Relaxed crystal structures

Rb2USe4 (I4/mmm), relaxed in r2SCAN+rVV10:
{"group": "I4/mmm", "cell": {"a": 5.383, "c": 16.968}, "sites": [["Rb", "4e", 0, 0, 0.3554], ["U", "2a", 0, 0, 0], ["Se", "4c", 0, 0.5, 0], ["Se", "4e", 0, 0, 0.1529]]}

Rb2UHfSe6 (Fm-3m), relaxed in r2SCAN+rVV10:
{"group": "Fm-3m", "cell": {"a": 10.642}, "sites": [["Rb", "8c", 0.25, 0.25, 0.25], ["U", "4a", 0, 0, 0], ["Hf", "4b", 0.5, 0.5, 0.5], ["Se", "24e", 0.2538, 0, 0]]}

Rb2UHfSe6 (Fm-3m), no spin, relaxed in r2SCAN+rVV10:
{"group": "Fm-3m", "cell": {"a": 10.585}, "sites": [["Rb", "8c", 0.25, 0.25, 0.25], ["U", "4a", 0, 0, 0], ["Hf", "4b", 0.5, 0.5, 0.5], ["Se", "24e", 0.2516, 0, 0]]}

RbTaSe3 (R3m), relaxed in r2SCAN+rVV10:
{"group": "R3m", "cell": {"a": 7.325, "c": 27.219}, "sites": [["Rb", "3a", 0, 0, 0.0013], ["Rb", "3a", 0, 0, 0.222], ["Rb", "3a", 0, 0, 0.7794], ["Ta", "3a", 0, 0, 0.3972], ["Ta", "3a", 0, 0, 0.5123], ["Ta", "3a", 0, 0, 0.6264], ["Se", "9b", 0.1632, -0.1632, 0.3336], ["Se", "9b", -0.1628, 0.1628, 0.4453], ["Se", "9b", 0.1641, -0.1641, 0.559]]}

RbTaSe3 (Cm), no spin, relaxed in r2SCAN+rVV10:
{"group": "Cm", "cell": {"a": 12.64, "b": 7.337, "c": 9.935, "beta": 114.07}, "sites": [["Rb", "2a", 0, 0, 0], ["Rb", "2a", 0.2152, 0, 0.6667], ["Rb", "2a", 0.4278, 0, 0.3272], ["Ta", "2a", 0.6346, 0, 0.8412], ["Ta", "2a", 0.6989, 0, 0.1867], ["Ta", "2a", 0.8565, 0, 0.5288], ["Se", "2a", 0.4989, 0, 0.9861], ["Se", "2a", 0.7025, 0, 0.644], ["Se", "2a", 0.9248, 0, 0.3228], ["Se", "4b", 0.1864, 0.2549, 0.3424], ["Se", "4b", 0.2479, 0.257, -0.0009], ["Se", "4b", 0.4643, 0.2454, 0.6676]]}

RbPaSe3 (R-3m), relaxed in PBEsol:
{"group": "R-3m", "cell": {"a": 7.587, "c": 30.941}, "sites": [["Rb", "3a", 0, 0, 0], ["Rb", "6c", 0, 0, 0.2276], ["Pa", "3b", 0, 0, 0.5], ["Pa", "6c", 0, 0, 0.3849], ["Se", "9e", 0.5, 0, 0], ["Se", "18h", 0.1614, -0.1614, 0.5576]]}

RbPaSe3 (Pm-3m), relaxed in PBEsol:
{"group": "Pm-3m", "cell": {"a": 5.449}, "sites": [["Rb", "1b", 0.5, 0.5, 0.5], ["Pa", "1a", 0, 0, 0], ["Se", "3d", 0.5, 0, 0]]}

RbPaSe3 (Pnma), relaxed in r2SCAN+rVV10:
{"group": "Pnma", "cell": {"a": 7.679, "b": 10.897, "c": 7.687}, "sites": [["Rb", "4c", 0.0204, 0.25, 0.9967], ["Pa", "4b", 0, 0, 0.5], ["Se", "4c", 0.498, 0.25, 0.0429], ["Se", "8d", 0.2787, 0.0218, 0.7213]]}

RbPaSe3 (Pnma), relaxed in r2SCAN+rVV10:
{"group": "Pnma", "cell": {"a": 9.583, "b": 4.233, "c": 15.728}, "sites": [["Rb", "4c", 0.4377, 0.25, 0.8226], ["Pa", "4c", 0.1717, 0.25, 0.059], ["Se", "4c", 0.2795, 0.25, 0.21], ["Se", "4c", 0.1734, 0.25, 0.4953], ["Se", "4c", 0.0196, 0.25, 0.9008]]}
